Relaxed structures from a DFT study of Y substituting for Al at the (10-14) twin boundary in corundum Al2O3

They can include metastable forms and reference structures, such as a clean host or a free molecule. Learned potentials proposed many of the starting structures, and made any amorphous part.

A slab (96 Al and 144 O atoms), relaxed in r2SCAN:
240
Lattice="4.7595 6.9977 0 -4.7595 6.9977 0 0 0 43.73" pbc="T T F"
O -2.585 5.884 6.505
O 2.174 5.885 6.505
O -1.847 3.292 7.238
O -1.847 10.291 7.238
O -0.427 7.099 7.271
O 4.333 7.098 7.272
Al -1.308 5.201 7.442
Al 3.452 5.203 7.442
Al -1.25 8.582 7.699
Al 3.509 8.581 7.7
Al -3.584 6.51 7.752
Al 1.175 6.51 7.751
Al 1.347 3.14 8.136
O 0.39 4.695 8.111
Al 1.346 10.137 8.136
O 0.391 11.693 8.112
O -2.916 8.244 8.227
O 1.843 8.244 8.228
O -0.233 2.252 9.046
O -0.233 9.25 9.046
O -2.135 5.696 9.071
O 2.624 5.696 9.071
O 1.923 3.256 9.86
O -4.327 6.692 9.853
O 0.433 6.692 9.853
O 1.924 10.254 9.86
Al 1.186 4.987 10.097
Al -3.599 8.344 10.079
Al 1.16 8.344 10.079
Al 1.186 11.984 10.097
Al -1.203 6.272 10.549
Al 3.556 6.272 10.549
Al -1.18 2.807 10.579
Al -1.181 9.805 10.578
O -0.448 4.476 10.824
O -1.924 7.981 10.786
O 2.835 7.981 10.787
O -0.449 11.473 10.824
O 0.266 1.959 11.595
O -2.645 5.477 11.621
O 2.114 5.477 11.622
O 0.266 8.957 11.595
O -1.915 2.962 12.383
O -0.465 6.46 12.395
O 4.294 6.46 12.395
O -1.915 9.959 12.383
Al -1.188 8.143 12.642
Al 3.571 8.143 12.642
Al -1.189 4.657 12.65
Al -1.189 11.655 12.65
Al 1.191 2.528 13.109
Al -3.573 6.029 13.123
Al 1.187 6.029 13.123
Al 1.191 9.526 13.109
O 0.461 4.213 13.379
O -2.839 7.716 13.37
O 1.92 7.716 13.371
O 0.461 11.211 13.379
O -0.269 1.711 14.152
O -2.109 5.208 14.162
O 2.651 5.208 14.162
O -0.269 8.709 14.152
O 0.458 6.2 14.937
O -2.834 9.697 14.933
O 1.926 9.697 14.933
O 0.458 13.198 14.937
Al 1.194 4.385 15.195
Al -3.57 7.888 15.193
Al 1.19 7.888 15.193
Al 1.194 11.382 15.194
Al -1.187 2.269 15.672
Al -1.19 5.768 15.677
Al 3.57 5.768 15.677
Al -1.187 9.267 15.672
O -0.45 3.954 15.95
O -1.926 7.454 15.947
O 2.833 7.454 15.947
O -0.45 10.952 15.95
O 0.271 1.447 16.69
O -2.649 4.944 16.693
O 2.11 4.944 16.693
O 0.271 8.445 16.69
O -0.441 5.947 17.504
O -1.938 9.445 17.503
O 2.822 9.445 17.503
O -0.441 12.944 17.504
Al -1.182 4.141 17.768
Al -1.198 7.641 17.767
Al 3.562 7.641 17.767
Al -1.182 11.139 17.767
Al 1.177 1.978 18.219
Al -3.557 5.477 18.219
Al 1.202 5.477 18.22
Al 1.177 8.976 18.219
O 0.462 3.66 18.552
O -2.841 7.159 18.551
O 1.918 7.159 18.551
O 0.462 10.658 18.552
O -0.259 1.291 19.196
O -2.12 4.791 19.198
O 2.639 4.792 19.198
O -0.259 8.289 19.196
O 0.436 5.538 20.098
O -2.817 9.036 20.098
O 1.943 9.036 20.098
O 0.436 12.535 20.098
Al 1.358 3.838 20.337
Al -3.74 7.338 20.336
Al 1.02 7.338 20.336
Al 1.358 10.836 20.337
Al -1.189 2.14 20.921
Al -1.193 5.639 20.919
Al 3.566 5.638 20.919
Al -1.189 9.138 20.921
O -1.864 3.993 21.325
O -0.518 7.492 21.325
O 4.242 7.492 21.325
O -1.864 10.99 21.325
O 0.299 3.04 21.795
O -2.681 6.539 21.795
O 2.079 6.539 21.795
O 0.299 10.038 21.795
O -0.467 5.512 22.747
O -1.916 9.01 22.747
O 2.844 9.01 22.747
O -0.467 12.509 22.747
Al -1.195 3.835 23.011
Al -1.188 7.333 23.011
Al 3.571 7.333 23.011
Al -1.195 10.833 23.011
Al 1.189 2.472 23.396
Al -3.572 5.972 23.396
Al 1.187 5.972 23.396
Al 1.189 9.47 23.396
O 0.477 0.781 23.702
O -2.861 4.28 23.702
O 1.899 4.28 23.702
O 0.477 7.779 23.702
O -0.261 3.264 24.466
O -2.122 6.763 24.467
O 2.638 6.763 24.467
O -0.262 10.261 24.466
O 0.456 5.792 25.261
O -2.84 9.29 25.26
O 1.92 9.29 25.26
O 0.456 12.789 25.261
Al 1.189 4.104 25.51
Al -3.573 7.603 25.511
Al 1.186 7.603 25.511
Al 1.189 11.102 25.51
Al -1.194 2.717 25.99
Al -1.189 6.217 25.99
Al 3.57 6.217 25.991
Al -1.194 9.715 25.99
O -0.467 1.032 26.242
O -1.917 4.532 26.242
O 2.843 4.532 26.242
O -0.467 8.03 26.242
O 0.265 3.54 27.021
O -2.649 7.041 27.024
O 2.11 7.041 27.024
O 0.265 10.538 27.021
O -0.465 6.049 27.813
O -1.921 9.547 27.81
O 2.838 9.547 27.81
O -0.465 13.047 27.813
Al -1.193 4.361 28.066
Al -1.194 7.859 28.07
Al 3.565 7.859 28.07
Al -1.192 11.358 28.066
Al 1.185 2.981 28.535
Al -3.573 6.485 28.536
Al 1.187 6.485 28.536
Al 1.186 9.979 28.535
O 0.458 1.294 28.796
O -2.845 4.796 28.793
O 1.915 4.796 28.793
O 0.458 8.292 28.796
O -0.269 3.801 29.572
O -2.116 7.302 29.582
O 2.644 7.302 29.582
O -0.269 10.799 29.572
O 0.459 6.313 30.367
O -2.843 9.807 30.359
O 1.916 9.807 30.359
O 0.459 13.311 30.367
Al 1.19 4.624 30.612
Al -3.572 8.121 30.626
Al 1.188 8.121 30.626
Al 1.191 11.622 30.612
Al -1.193 3.252 31.085
Al -1.193 6.738 31.093
Al 3.566 6.738 31.093
Al -1.193 10.25 31.085
O -1.916 5.055 31.338
O 2.843 5.055 31.338
O -0.467 1.556 31.351
O -0.467 8.554 31.351
O 0.263 4.072 32.114
O -2.647 7.553 32.141
O 2.113 7.553 32.141
O 0.263 11.07 32.114
O -1.933 3.071 32.912
O -0.458 6.576 32.95
O 4.302 6.576 32.95
O -1.933 10.069 32.912
Al -1.178 4.867 33.187
Al -1.201 8.4 33.157
Al 3.558 8.4 33.157
Al -1.178 11.865 33.187
Al 1.192 3.582 33.638
Al 1.192 10.58 33.638
Al -3.542 6.939 33.656
Al 1.218 6.939 33.656
O 0.454 1.851 33.875
O -2.814 5.287 33.882
O 1.945 5.287 33.882
O 0.454 8.849 33.875
O -0.246 4.291 34.665
O -2.149 7.845 34.69
O 2.61 7.845 34.69
O -0.246 11.289 34.665
O -4.225 6.839 35.509
O 0.535 6.84 35.509
Al 1.031 1.735 35.599
O 1.987 3.29 35.624
Al 1.031 8.733 35.599
O 1.987 10.288 35.625
Al 1.202 5.105 35.985
Al -1.132 7.177 36.036
Al 3.628 7.177 36.036
Al 1.203 12.103 35.985
Al -1.074 3.798 36.294
Al -1.074 10.796 36.294
O -0.534 1.888 36.498
O -1.955 5.695 36.465
O 2.804 5.694 36.464
O -0.535 8.886 36.498
O 0.203 4.48 37.231
O 0.203 11.478 37.232

A slab (95 Al, 144 O and 1 Y atoms), relaxed in r2SCAN:
240
Lattice="4.7595 6.9977 0 -4.7595 6.9977 0 0 0 43.73" pbc="T T F"
O -2.595 5.881 6.5
O 2.164 5.88 6.5
O -1.857 3.289 7.233
O -1.858 10.286 7.233
O -0.437 7.095 7.266
O 4.323 7.095 7.266
Al -1.318 5.198 7.437
Al 3.442 5.198 7.437
Al -3.595 6.506 7.746
Al 1.165 6.506 7.746
Al -1.26 8.578 7.694
Al 3.499 8.578 7.694
Al 1.336 3.136 8.131
O 0.38 4.691 8.106
Al 1.336 10.133 8.131
O 0.38 11.688 8.106
O -2.927 8.24 8.222
O 1.833 8.24 8.222
O -0.243 2.248 9.041
O -0.243 9.246 9.041
O -2.145 5.692 9.066
O 2.614 5.692 9.066
O -4.337 6.687 9.848
O 0.423 6.687 9.848
O 1.913 3.252 9.855
O 1.913 10.249 9.855
Al 1.176 4.982 10.092
Al -3.61 8.339 10.074
Al 1.15 8.339 10.074
Al 1.176 11.98 10.092
Al -1.213 6.268 10.544
Al 3.546 6.268 10.544
Al -1.191 2.803 10.574
Al -1.191 9.8 10.574
O -0.459 4.471 10.819
O -1.935 7.977 10.782
O 2.825 7.977 10.782
O -0.459 11.469 10.819
O 0.256 1.955 11.59
O -2.655 5.473 11.617
O 2.104 5.473 11.617
O 0.256 8.953 11.59
O -1.925 2.957 12.378
O -0.475 6.456 12.39
O 4.284 6.456 12.39
O -1.925 9.955 12.378
Al -1.199 4.653 12.646
Al -1.198 8.139 12.638
Al 3.561 8.139 12.638
Al -1.199 11.651 12.646
Al 1.181 2.523 13.104
Al -3.583 6.025 13.118
Al 1.177 6.025 13.118
Al 1.181 9.521 13.104
O 0.451 4.209 13.374
O -2.849 7.712 13.366
O 1.91 7.712 13.366
O 0.451 11.206 13.374
O -0.279 1.706 14.148
O -0.279 8.704 14.148
O -2.119 5.204 14.158
O 2.641 5.204 14.158
O 0.448 6.196 14.932
O -2.844 9.692 14.929
O 1.916 9.692 14.929
O 0.448 13.194 14.932
Al 1.184 4.38 15.19
Al -3.58 7.884 15.188
Al 1.18 7.884 15.188
Al 1.184 11.378 15.19
Al -1.197 2.265 15.668
Al -1.199 5.764 15.673
Al 3.56 5.764 15.673
Al -1.197 9.263 15.668
O -0.46 3.95 15.946
O -1.936 7.449 15.943
O 2.823 7.449 15.943
O -0.46 10.947 15.946
O 0.261 1.442 16.686
O -2.659 4.939 16.689
O 2.1 4.939 16.689
O 0.261 8.44 16.686
O -0.451 5.942 17.5
O -1.948 9.44 17.499
O 2.812 9.44 17.499
O -0.451 12.94 17.5
Al -1.191 4.137 17.764
Al -1.208 7.637 17.763
Al 3.552 7.637 17.763
Al -1.191 11.134 17.764
Al 1.168 1.973 18.215
Al -3.567 5.472 18.216
Al 1.193 5.472 18.216
Al 1.168 8.971 18.215
O 0.452 3.655 18.549
O -2.851 7.154 18.547
O 1.908 7.154 18.547
O 0.452 10.653 18.549
O -0.268 1.287 19.192
O -2.13 4.786 19.194
O 2.629 4.787 19.194
O -0.268 8.285 19.192
O 0.427 5.533 20.094
O -2.826 9.031 20.094
O 1.934 9.031 20.094
O 0.427 12.53 20.094
Al 1.349 3.834 20.333
Al -3.749 7.333 20.333
Al 1.011 7.333 20.333
Al 1.349 10.831 20.333
Al -1.198 2.135 20.917
Al -1.202 5.634 20.916
Al 3.557 5.634 20.916
Al -1.198 9.133 20.917
O -1.873 3.987 21.321
O -0.528 7.486 21.32
O 4.232 7.486 21.32
O -1.873 10.985 21.321
O 0.29 3.035 21.791
O -2.69 6.534 21.791
O 2.07 6.534 21.791
O 0.29 10.032 21.791
O -0.476 5.506 22.743
O -1.925 9.005 22.743
O 2.835 9.005 22.743
O -0.476 12.504 22.743
Al -1.204 3.83 23.007
Al -1.197 7.328 23.007
Al 3.563 7.329 23.007
Al -1.204 10.828 23.007
Al 1.18 2.467 23.393
Al -3.581 5.967 23.393
Al 1.178 5.966 23.393
Al 1.18 9.465 23.393
O 0.469 0.776 23.698
O -2.87 4.275 23.698
O 1.89 4.274 23.698
O 0.469 7.773 23.698
O -0.27 3.259 24.462
O -2.131 6.758 24.463
O 2.629 6.758 24.463
O -0.27 10.256 24.462
O 0.447 5.786 25.257
O -2.848 9.285 25.256
O 1.911 9.285 25.256
O 0.447 12.784 25.257
Al 1.181 4.099 25.506
Al -3.582 7.598 25.507
Al 1.178 7.598 25.506
Al 1.181 11.097 25.506
Al -1.203 2.713 25.985
Al -1.198 6.212 25.986
Al 3.561 6.211 25.986
Al -1.203 9.709 25.985
O -0.475 1.027 26.238
O -1.926 4.527 26.238
O 2.834 4.526 26.237
O -0.475 8.024 26.238
O 0.256 3.535 27.018
O -2.658 7.036 27.021
O 2.102 7.034 27.018
O 0.257 10.533 27.017
O -0.473 6.043 27.807
O -1.929 9.54 27.805
O 2.83 9.543 27.805
O -0.473 13.041 27.808
Al -1.201 4.356 28.061
Al -1.202 7.853 28.065
Al 3.558 7.855 28.062
Al -1.201 11.353 28.061
Al 1.178 2.974 28.531
Al -3.583 6.482 28.534
Al 1.18 6.474 28.53
Al 1.178 9.976 28.529
O 0.449 1.288 28.793
O -2.852 4.793 28.791
O 1.907 4.788 28.788
O 0.45 8.287 28.789
O -0.279 3.796 29.569
O -2.124 7.295 29.58
O 2.637 7.298 29.571
O -0.277 10.793 29.567
O -2.85 9.801 30.35
O 0.45 6.301 30.356
O 1.909 9.804 30.351
O 0.45 13.307 30.364
Al 1.181 4.614 30.612
Al -3.576 8.113 30.631
Al 1.178 8.117 30.606
Al 1.18 11.62 30.609
Al -1.202 3.242 31.079
Al -1.202 6.732 31.089
Al 3.561 6.748 31.087
Al -1.198 10.231 31.076
O -1.929 5.05 31.345
O 2.84 5.057 31.329
O -0.471 8.541 31.342
O -0.471 1.555 31.351
O 0.253 4.043 32.116
O 2.103 7.564 32.113
O 0.258 11.063 32.11
O -2.666 7.555 32.151
O -1.95 3.071 32.913
O -0.456 6.556 32.919
O -1.934 10.053 32.877
O 4.291 6.585 32.959
Al -1.201 11.876 33.142
Al -1.198 4.864 33.17
Al -1.229 8.372 33.151
Al 3.567 8.401 33.166
Al 1.193 3.479 33.629
Al 1.211 6.949 33.602
Al 1.175 10.566 33.637
O 1.908 5.292 33.838
Al -3.578 7.036 33.751
O -2.825 5.307 33.936
O 0.401 8.834 33.901
O 0.423 1.826 33.964
O 2.563 7.819 34.642
O -0.249 11.35 34.625
O -0.274 4.274 34.669
O -2.103 7.753 34.672
O 2.168 3.452 35.428
O 0.539 6.752 35.497
O 1.897 10.266 35.541
O -4.291 6.79 35.626
Al 0.936 8.706 35.636
Al 1.182 5.032 35.793
Al 1.222 12.097 35.897
Al -1.119 7.05 35.966
Al 3.522 7.169 36.005
Al -1.2 3.699 36.247
Al -1.098 11.098 36.211
Y 1.158 1.893 36.406
O -1.882 5.544 36.514
O 2.725 5.683 36.493
O -0.617 8.689 36.601
O -0.995 1.79 36.73
O 0.358 3.981 37.052
O 0.244 11.462 37.193

A slab (96 Al and 144 O atoms), relaxed in r2SCAN:
240
Lattice="4.7595 6.9977 0 -4.7595 6.9977 0 0 0 43.73" pbc="T T F"
O -2.595 5.88 6.502
O 2.165 5.88 6.502
O -1.857 3.288 7.234
O -1.857 10.286 7.234
O -0.436 7.094 7.268
O 4.323 7.094 7.268
Al -1.318 5.198 7.439
Al 3.442 5.197 7.439
Al -3.595 6.505 7.748
Al 1.165 6.505 7.748
Al -1.26 8.577 7.696
Al 3.499 8.577 7.696
Al 1.336 3.135 8.133
O 0.381 4.69 8.108
Al 1.336 10.132 8.133
O 0.381 11.688 8.108
O -2.926 8.239 8.224
O 1.833 8.239 8.224
O -0.243 2.247 9.043
O -0.243 9.245 9.043
O -2.145 5.691 9.068
O 2.614 5.691 9.068
O -4.337 6.687 9.85
O 0.423 6.687 9.85
O 1.914 3.251 9.857
O 1.914 10.249 9.857
Al 1.176 4.982 10.094
Al -3.609 8.339 10.076
Al 1.15 8.338 10.076
Al 1.176 11.979 10.094
Al -1.213 6.267 10.546
Al 3.547 6.267 10.546
Al -1.19 2.802 10.575
Al -1.19 9.8 10.575
O -0.458 4.471 10.821
O -1.934 7.976 10.783
O 2.825 7.976 10.783
O -0.458 11.468 10.821
O 0.256 1.954 11.592
O -2.655 5.472 11.619
O 2.105 5.472 11.619
O 0.256 8.952 11.592
O -1.924 2.956 12.38
O -0.474 6.455 12.391
O 4.285 6.455 12.391
O -1.925 9.954 12.38
Al -1.199 4.652 12.647
Al -1.197 8.138 12.639
Al 3.562 8.138 12.639
Al -1.199 11.65 12.647
Al 1.181 2.523 13.106
Al -3.582 6.024 13.12
Al 1.177 6.024 13.12
Al 1.182 9.52 13.106
O 0.451 4.208 13.376
O -2.848 7.711 13.368
O 1.911 7.711 13.368
O 0.451 11.205 13.376
O -0.278 1.705 14.15
O -0.278 8.703 14.15
O -2.118 5.203 14.16
O 2.642 5.203 14.16
O 0.45 6.195 14.934
O -2.843 9.691 14.93
O 1.917 9.691 14.93
O 0.449 13.193 14.934
Al 1.185 4.379 15.192
Al -3.578 7.883 15.19
Al 1.181 7.883 15.19
Al 1.185 11.377 15.192
Al -1.195 2.264 15.67
Al -1.198 5.763 15.674
Al 3.561 5.763 15.674
Al -1.196 9.261 15.67
O -0.459 3.948 15.947
O -1.935 7.448 15.944
O 2.825 7.448 15.944
O -0.459 10.946 15.947
O 0.262 1.441 16.688
O -2.658 4.938 16.69
O 2.102 4.938 16.69
O 0.263 8.439 16.688
O -0.449 5.941 17.501
O -1.946 9.439 17.501
O 2.813 9.439 17.501
O -0.449 12.939 17.501
Al -1.189 4.135 17.765
Al -1.206 7.635 17.764
Al 3.554 7.635 17.764
Al -1.189 11.133 17.765
Al 1.17 1.972 18.216
Al -3.565 5.471 18.217
Al 1.195 5.471 18.217
Al 1.17 8.97 18.216
O 0.454 3.654 18.55
O -2.849 7.153 18.548
O 1.91 7.153 18.548
O 0.454 10.652 18.55
O -0.267 1.286 19.194
O -2.128 4.785 19.195
O 2.632 4.785 19.195
O -0.267 8.284 19.194
O 0.43 5.531 20.095
O -2.823 9.029 20.095
O 1.936 9.029 20.095
O 0.429 12.529 20.095
Al 1.352 3.832 20.334
Al -3.745 7.331 20.334
Al 1.014 7.331 20.334
Al 1.352 10.83 20.334
Al -1.194 2.133 20.917
Al -1.199 5.632 20.917
Al 3.561 5.632 20.917
Al -1.194 9.131 20.917
O -1.869 3.985 21.322
O -0.523 7.484 21.322
O 4.236 7.484 21.322
O -1.869 10.983 21.322
O 0.294 3.033 21.792
O -2.686 6.531 21.792
O 2.074 6.531 21.792
O 0.294 10.031 21.792
O -0.471 5.504 22.744
O -1.921 9.003 22.744
O 2.839 9.003 22.744
O -0.471 12.502 22.744
Al -1.199 3.827 23.008
Al -1.192 7.326 23.008
Al 3.567 7.327 23.008
Al -1.199 10.825 23.007
Al 1.185 2.465 23.393
Al -3.577 5.964 23.393
Al 1.183 5.964 23.393
Al 1.185 9.463 23.393
O 0.474 0.773 23.699
O -2.865 4.272 23.698
O 1.895 4.272 23.699
O 0.474 7.771 23.699
O -0.265 3.256 24.463
O -2.126 6.755 24.463
O 2.634 6.755 24.464
O -0.265 10.254 24.463
O 0.453 5.784 25.258
O -2.843 9.283 25.256
O 1.917 9.282 25.257
O 0.453 12.781 25.257
Al 1.186 4.096 25.507
Al -3.576 7.596 25.507
Al 1.183 7.595 25.508
Al 1.186 11.094 25.506
Al -1.197 2.708 25.986
Al -1.193 6.208 25.986
Al 3.568 6.21 25.987
Al -1.197 9.707 25.985
O -0.469 1.024 26.24
O -1.92 4.523 26.238
O 2.84 4.524 26.238
O -0.47 8.022 26.238
O 0.263 3.531 27.019
O -2.653 7.033 27.02
O 2.108 7.032 27.022
O 0.262 10.53 27.017
O -0.468 6.04 27.806
O -1.923 9.538 27.805
O 2.836 9.538 27.807
O -0.468 13.039 27.808
Al -1.195 4.351 28.062
Al -1.195 7.851 28.062
Al 3.563 7.851 28.069
Al -1.195 11.351 28.06
Al 1.184 2.969 28.532
Al -3.577 6.478 28.534
Al 1.185 6.474 28.532
Al 1.183 9.97 28.529
O 0.453 1.286 28.797
O -2.848 4.787 28.789
O 1.914 4.787 28.79
O 0.457 8.283 28.789
O -0.273 3.789 29.57
O -2.118 7.293 29.573
O 2.648 7.297 29.586
O -0.272 10.792 29.567
O -2.844 9.801 30.348
O 0.458 6.301 30.35
O 1.914 9.797 30.354
O 0.455 13.301 30.361
Al 1.188 4.614 30.606
Al -3.572 8.109 30.632
Al 1.191 8.109 30.616
Al 1.186 11.616 30.605
Al -1.194 3.222 31.08
Al -1.197 6.736 31.077
Al 3.574 6.741 31.108
Al -1.196 10.24 31.075
O -1.917 5.044 31.327
O 2.836 5.055 31.349
O -0.465 8.547 31.335
O -0.455 1.55 31.376
O 0.265 4.038 32.111
O 2.113 7.547 32.139
O -2.671 7.559 32.14
O 0.257 11.061 32.106
O -1.941 3.054 32.909
O -0.431 6.548 32.883
O -1.932 10.052 32.884
O 4.295 6.588 32.955
Al -1.206 4.879 33.122
Al -1.2 8.374 33.129
Al 3.553 8.382 33.207
Al -1.178 11.868 33.176
Al 1.205 3.492 33.607
Al 1.203 6.939 33.626
Al 1.183 10.562 33.621
Al -3.547 7.009 33.781
O -2.821 5.271 33.886
O 1.919 5.262 33.905
O 0.468 8.808 33.879
O 0.356 1.902 34.086
O -0.296 4.361 34.633
O -2.067 7.767 34.576
O -0.269 11.242 34.647
O 2.579 7.786 34.729
O -4.306 6.707 35.442
O 2.021 3.262 35.546
O 0.491 6.781 35.572
Al 1.081 8.69 35.609
O 1.966 10.302 35.584
Al 1.213 5.056 35.805
Al 1.083 12.127 35.916
Al 0.543 2.353 36.031
Al -1.19 7.274 35.979
Al 3.615 7.016 36.081
Al -1.325 4.16 36.156
Al -1.079 10.752 36.281
O 2.739 5.551 36.507
O -1.999 5.755 36.501
O -0.512 8.898 36.485
O -0.747 1.539 36.833
O 0.19 3.976 36.961
O 0.199 11.454 37.217

A slab (95 Al, 144 O and 1 Y atoms), relaxed in r2SCAN:
240
Lattice="4.7595 6.9977 0 -4.7595 6.9977 0 0 0 43.73" pbc="T T F"
O -2.584 5.885 6.5
O 2.175 5.885 6.5
O -1.847 3.293 7.232
O -1.847 10.291 7.232
O -0.426 7.099 7.266
O 4.334 7.099 7.266
Al -1.307 5.203 7.437
Al 3.453 5.203 7.437
Al -3.584 6.51 7.746
Al 1.176 6.51 7.746
Al -1.249 8.582 7.694
Al 3.51 8.582 7.694
Al 1.347 3.14 8.131
O 0.391 4.695 8.106
Al 1.347 10.138 8.131
O 0.391 11.693 8.106
O -2.916 8.245 8.222
O 1.844 8.245 8.222
O -0.232 2.253 9.041
O -0.232 9.25 9.041
O -2.134 5.696 9.066
O 2.625 5.696 9.066
O -4.326 6.692 9.848
O 0.434 6.692 9.848
O 1.925 3.256 9.855
O 1.925 10.254 9.855
Al 1.187 4.987 10.092
Al -3.598 8.344 10.074
Al 1.161 8.344 10.074
Al 1.187 11.985 10.092
Al -1.202 6.272 10.544
Al 3.557 6.272 10.544
Al -1.179 2.807 10.574
Al -1.179 9.805 10.574
O -0.447 4.476 10.819
O -1.923 7.981 10.782
O 2.836 7.981 10.782
O -0.447 11.474 10.819
O 0.267 1.96 11.59
O -2.644 5.477 11.617
O 2.116 5.477 11.617
O 0.267 8.957 11.59
O -1.914 2.962 12.378
O -0.464 6.461 12.39
O 4.296 6.461 12.39
O -1.914 9.96 12.378
Al -1.188 4.658 12.646
Al -1.187 8.144 12.638
Al 3.573 8.144 12.638
Al -1.188 11.655 12.646
Al 1.192 2.528 13.104
Al -3.571 6.029 13.118
Al 1.188 6.029 13.118
Al 1.192 9.526 13.104
O 0.462 4.213 13.374
O -2.838 7.716 13.366
O 1.922 7.716 13.366
O 0.462 11.211 13.374
O -0.268 1.711 14.148
O -0.268 8.709 14.148
O -2.107 5.208 14.158
O 2.652 5.208 14.158
O 0.46 6.201 14.932
O -2.832 9.697 14.929
O 1.927 9.697 14.929
O 0.46 13.198 14.932
Al 1.196 4.385 15.19
Al -3.568 7.889 15.188
Al 1.192 7.889 15.188
Al 1.196 11.383 15.19
Al -1.185 2.269 15.668
Al -1.188 5.768 15.672
Al 3.572 5.768 15.672
Al -1.185 9.267 15.668
O -0.449 3.954 15.945
O -1.924 7.454 15.943
O 2.835 7.454 15.943
O -0.449 10.952 15.945
O 0.273 1.447 16.686
O -2.647 4.944 16.689
O 2.112 4.944 16.689
O 0.273 8.445 16.686
O -0.439 5.947 17.5
O -1.936 9.445 17.499
O 2.824 9.445 17.499
O -0.439 12.945 17.5
Al -1.179 4.141 17.763
Al -1.196 7.641 17.762
Al 3.564 7.641 17.762
Al -1.179 11.139 17.763
Al 1.18 1.978 18.215
Al -3.555 5.477 18.215
Al 1.205 5.477 18.215
Al 1.18 8.976 18.215
O 0.464 3.66 18.548
O -2.839 7.159 18.547
O 1.92 7.159 18.547
O 0.464 10.658 18.548
O -0.256 1.292 19.192
O -2.118 4.791 19.194
O 2.642 4.791 19.194
O -0.256 8.289 19.192
O 0.439 5.537 20.094
O -2.813 9.036 20.094
O 1.946 9.036 20.094
O 0.439 12.535 20.094
Al 1.361 3.839 20.333
Al -3.736 7.338 20.332
Al 1.023 7.338 20.332
Al 1.361 10.836 20.333
Al -1.186 2.14 20.917
Al -1.189 5.639 20.916
Al 3.57 5.639 20.916
Al -1.186 9.138 20.917
O -1.86 3.992 21.321
O -0.515 7.491 21.321
O 4.245 7.491 21.321
O -1.86 10.99 21.321
O 0.302 3.04 21.791
O -2.677 6.539 21.791
O 2.083 6.539 21.791
O 0.302 10.038 21.791
O -0.463 5.511 22.744
O -1.912 9.01 22.744
O 2.848 9.01 22.744
O -0.463 12.509 22.743
Al -1.191 3.835 23.007
Al -1.184 7.334 23.007
Al 3.576 7.334 23.007
Al -1.191 10.833 23.007
Al 1.193 2.473 23.393
Al -3.568 5.972 23.393
Al 1.191 5.971 23.393
Al 1.193 9.47 23.393
O 0.482 0.781 23.698
O -2.857 4.28 23.698
O 1.903 4.28 23.698
O 0.482 7.778 23.698
O -0.257 3.264 24.463
O -2.117 6.763 24.463
O 2.642 6.763 24.463
O -0.257 10.261 24.462
O 0.461 5.791 25.257
O -2.835 9.29 25.257
O 1.924 9.29 25.257
O 0.461 12.789 25.257
Al 1.194 4.104 25.506
Al -3.569 7.603 25.506
Al 1.191 7.603 25.507
Al 1.194 11.102 25.506
Al -1.19 2.718 25.986
Al -1.185 6.217 25.987
Al 3.575 6.217 25.986
Al -1.189 9.714 25.986
O -0.462 1.033 26.238
O -1.912 4.531 26.238
O 2.847 4.532 26.238
O -0.462 8.029 26.239
O 0.269 3.541 27.018
O -2.644 7.04 27.019
O 2.115 7.04 27.02
O 0.27 10.537 27.017
O -0.46 6.048 27.809
O -1.916 9.546 27.807
O 2.845 9.547 27.807
O -0.46 13.047 27.807
Al -1.187 4.36 28.064
Al -1.189 7.858 28.066
Al 3.571 7.86 28.064
Al -1.187 11.358 28.06
Al 1.191 2.984 28.53
Al -3.567 6.482 28.531
Al 1.193 6.482 28.532
Al 1.192 9.978 28.531
O 0.463 1.296 28.79
O -2.839 4.793 28.788
O 1.921 4.795 28.788
O 0.463 8.291 28.791
O -0.264 3.805 29.575
O -2.111 7.298 29.576
O 2.649 7.302 29.576
O -0.264 10.799 29.567
O 0.466 6.31 30.364
O -2.839 9.809 30.353
O 1.921 9.806 30.357
O 0.464 13.31 30.356
Al 1.194 4.622 30.613
Al -3.57 8.124 30.611
Al 1.19 8.122 30.617
Al 1.197 11.62 30.609
Al -1.191 3.264 31.094
Al -1.19 6.719 31.089
Al 3.574 6.743 31.083
Al -1.188 10.246 31.074
O -0.459 1.564 31.346
O -1.919 5.051 31.342
O 2.851 5.054 31.331
O -0.47 8.549 31.336
O 0.272 4.077 32.127
O -2.648 7.556 32.128
O 2.119 7.556 32.133
O 0.274 11.065 32.113
O -1.911 3.078 32.912
O -0.461 6.565 32.939
O 4.308 6.58 32.911
O -1.937 10.068 32.908
Al -1.206 8.397 33.131
Al 3.565 8.403 33.156
Al -1.171 11.865 33.16
Al -1.144 4.851 33.255
Al -3.542 6.945 33.616
Al 1.215 6.937 33.627
Al 1.204 10.55 33.645
Al 1.194 3.585 33.653
O 0.447 8.815 33.825
O 0.442 1.869 33.895
O -2.797 5.296 33.913
O 1.968 5.298 33.879
O -0.265 11.298 34.635
O -0.173 4.346 34.737
O 2.638 7.839 34.704
O -2.141 7.861 34.675
O -4.234 6.81 35.384
O 0.544 6.859 35.494
Al 1.026 8.716 35.537
O 1.892 10.271 35.462
Al 1.044 1.696 35.6
O 1.974 3.269 35.686
Al 1.225 12.137 35.822
Al 1.212 5.103 35.911
Al 3.661 7.102 36.016
Al -1.118 7.239 36.03
Al -1.035 10.833 36.288
O 2.864 5.614 36.425
O -0.506 8.915 36.496
O -2.038 5.869 36.574
O -0.418 1.661 36.699
Y -1.233 3.784 37.028
O 0.341 11.48 37.177
O 0.427 4.772 37.423
